Relaxed point defects in SbP2AsGa4 (I-4)

Each is one defect in a periodic cell, named by the atoms that it adds and removes. Nearby atoms may have rearranged, and its site needn't be the most stable one. Unless it was free, the lattice is the bulk crystal's, which may come from another functional.

Ga in place of one As atom (As11Ga49P24Sb12, charge -2), relaxed in r2SCAN+rVV10:
96
Lattice="-8.4874 -8.4874 -5.6325 8.4874 -8.4874 -5.6325 5.6583 -5.6583 11.2651" pbc="T T T"
Ga 1.552 -15.415 -9.746
Ga 0.002 -14.144 -8.45
Ga -1.271 -15.694 -7.158
Ga 1.27 -12.594 -7.156
Ga 1.347 -18.218 -7.087
Ga -4.289 -12.585 -7.084
Sb 2.809 -14.106 -5.652
P -5.657 -11.314 -5.637
P 0.011 -11.295 -5.611
P 5.656 -11.313 -5.637
Sb -8.448 -8.469 -5.604
Sb -2.835 -8.489 -5.632
Sb 2.826 -8.497 -5.611
Ga 4.381 -18.321 -4.167
Ga 1.279 -15.627 -4.207
Ga -1.274 -12.679 -4.209
Ga 4.381 -12.68 -4.186
Ga -4.38 -9.977 -4.168
Ga 1.247 -9.959 -4.158
Ga 6.924 -9.941 -4.19
Ga -1.29 -7.002 -4.173
Ga 4.403 -7.008 -4.183
As 2.818 -16.974 -2.818
P -0.006 -14.158 -2.827
P 5.672 -14.133 -2.813
As -2.815 -11.335 -2.827
As 2.805 -11.335 -2.819
As 8.485 -11.295 -2.817
P -5.643 -8.5 -2.835
P -0.01 -8.466 -2.796
P 5.64 -8.501 -2.797
As -2.849 -5.656 -2.815
As 2.836 -5.657 -2.815
Ga -1.482 -15.427 -1.462
Ga 4.201 -15.431 -1.459
Ga 1.466 -12.888 -1.461
Ga 7.153 -12.863 -1.457
Ga -1.491 -9.764 -1.455
Ga 4.158 -9.773 -1.48
Ga -1.49 -4.103 -1.465
Ga 4.193 -21.072 -1.421
Ga -4.211 -7.213 -1.448
Ga 1.475 -7.192 -1.447
Sb 5.614 -16.995 0.024
P 2.826 -14.157 -0.009
P 8.479 -14.153 0.006
Sb -0.002 -11.317 0.004
Sb 5.653 -11.315 -0.01
Sb 11.305 -11.307 0.006
P -2.836 -8.484 0.002
P 2.831 -8.481 -0.006
P 8.462 -8.507 0.025
Sb 5.672 -5.694 -0.029
Sb -0.003 -5.641 0.014
Ga 4.113 -12.808 1.439
Ga 4.104 -7.111 1.446
Ga 4.105 -18.533 1.524
Ga 1.542 -15.483 1.467
Ga 7.207 -15.528 1.451
Ga -1.57 -12.786 1.463
Ga 9.764 -12.81 1.456
Ga 7.216 -9.854 1.463
Ga 1.557 -9.826 1.452
Ga -1.556 -7.137 1.456
Ga 1.555 -4.159 1.465
P 2.81 -16.961 2.796
P 8.503 -16.956 2.838
As 5.649 -14.166 2.813
As -0.017 -14.133 2.818
As 11.34 -14.126 2.827
P -2.83 -11.306 2.83
P 2.849 -11.314 2.793
P 8.464 -11.349 2.814
As -0.002 -8.488 2.822
As 5.649 -8.49 2.809
P 2.82 -5.652 2.827
Ga 4.297 -15.722 4.184
Ga 9.977 -15.686 4.166
Ga 1.364 -12.575 4.157
Ga 7.001 -12.624 4.18
Ga 9.949 -10.065 4.152
Ga -1.352 -10.032 4.205
Ga 4.306 -10.037 4.178
Ga 1.344 -6.933 4.181
Ga 4.304 -4.371 4.183
P 0.022 -11.334 5.602
P 5.655 -11.328 5.625
P 11.292 -11.294 5.61
Sb 2.822 -8.492 5.64
Sb 8.487 -8.49 5.631
P 5.658 -5.657 5.628
Ga 1.242 -9.965 7.085
Ga 6.934 -9.98 7.08
Ga 4.381 -7.005 7.087
P 5.658 -8.499 8.434
Ga 7.112 -7.208 9.816

Ga in place of one P atom (As12Ga49P23Sb12, charge -2), relaxed in r2SCAN+rVV10:
96
Lattice="-8.4874 -8.4874 -5.6325 8.4874 -8.4874 -5.6325 5.6583 -5.6583 11.2651" pbc="T T T"
Ga 1.538 -15.476 -9.799
As -0.002 -14.13 -8.432
Ga 1.336 -18.28 -7.12
Ga -4.306 -12.617 -7.092
Ga 1.356 -12.591 -7.06
P -0.018 -11.277 -5.679
Sb 2.818 -14.181 -5.619
Sb -2.819 -14.114 -5.614
P 5.648 -11.326 -5.631
Sb -2.832 -8.499 -5.625
Sb 2.825 -8.482 -5.6
Sb 8.487 -8.491 -5.624
Ga 4.407 -18.34 -4.155
Ga 1.227 -15.667 -4.161
Ga 4.348 -12.666 -4.175
Ga -1.223 -12.627 -4.158
Ga -4.411 -9.959 -4.161
Ga 1.27 -9.996 -4.175
Ga 6.924 -9.972 -4.178
Ga -1.258 -7.022 -4.182
Ga 4.397 -7.002 -4.168
As 2.856 -16.997 -2.839
Ga 0.005 -14.145 -2.814
P 5.644 -14.146 -2.814
As -2.858 -11.296 -2.841
As 2.849 -11.288 -2.786
As 8.484 -11.35 -2.845
P -5.679 -8.469 -2.816
P -0.004 -8.511 -2.811
P 5.692 -8.46 -2.809
As -2.817 -5.67 -2.832
As 2.812 -5.674 -2.814
Ga -1.515 -15.374 -1.472
Ga 4.155 -15.423 -1.455
Ga 1.519 -12.92 -1.465
Ga 7.123 -12.873 -1.456
Ga 4.195 -9.732 -1.477
Ga -4.18 -7.198 -1.451
Ga 1.48 -7.24 -1.455
Ga -1.486 -4.113 -1.454
Ga 4.179 -21.071 -1.446
Ga -1.488 -9.792 -1.45
Ga 7.151 -7.198 -1.423
P 2.828 -19.79 0.005
Sb 5.658 -16.963 0.008
P 2.872 -14.131 0.048
P 8.491 -14.132 0.004
Sb -5.652 -11.313 0.002
Sb 0.026 -11.328 -0.006
Sb 5.658 -11.299 -0.003
P -2.829 -8.495 0.001
P 2.833 -8.495 0.01
P 8.509 -8.532 -0.041
Sb -0.003 -5.677 -0.005
P 2.829 -2.837 -0.005
Ga 1.558 -15.504 1.434
Ga -1.546 -12.811 1.435
Ga 1.563 -4.204 1.442
Ga 4.106 -18.448 1.464
Ga 7.224 -15.49 1.462
Ga 4.13 -12.788 1.47
Ga 9.758 -12.774 1.46
Ga 1.53 -9.838 1.459
Ga 7.21 -9.815 1.455
Ga -1.567 -7.141 1.462
Ga 4.131 -7.148 1.455
P 2.826 -16.971 2.818
P 8.491 -16.978 2.826
As -0.003 -14.166 2.811
As 5.695 -14.11 2.819
As 11.284 -14.132 2.849
P -2.803 -11.339 2.822
P 2.801 -11.336 2.817
P 8.496 -11.293 2.822
As -0.002 -8.472 2.837
As 5.635 -8.518 2.849
P 2.847 -5.662 2.819
Ga 4.326 -15.669 4.14
Ga 9.947 -15.695 4.2
Ga 1.338 -12.616 4.177
Ga 7.036 -12.572 4.19
Ga 4.285 -10.066 4.159
Ga -1.35 -10.038 4.189
Ga 9.972 -10.007 4.184
Ga 1.358 -6.918 4.184
Ga 4.329 -4.379 4.186
P 0.003 -11.321 5.636
P 5.654 -11.314 5.629
Sb 2.832 -8.485 5.639
Sb 8.454 -8.476 5.632
P 5.616 -5.681 5.679
Ga 1.279 -9.964 7.088
Ga 6.941 -9.969 7.085
Ga 4.35 -6.99 7.129
P 5.647 -8.493 8.453
Ga 7.134 -7.22 9.809
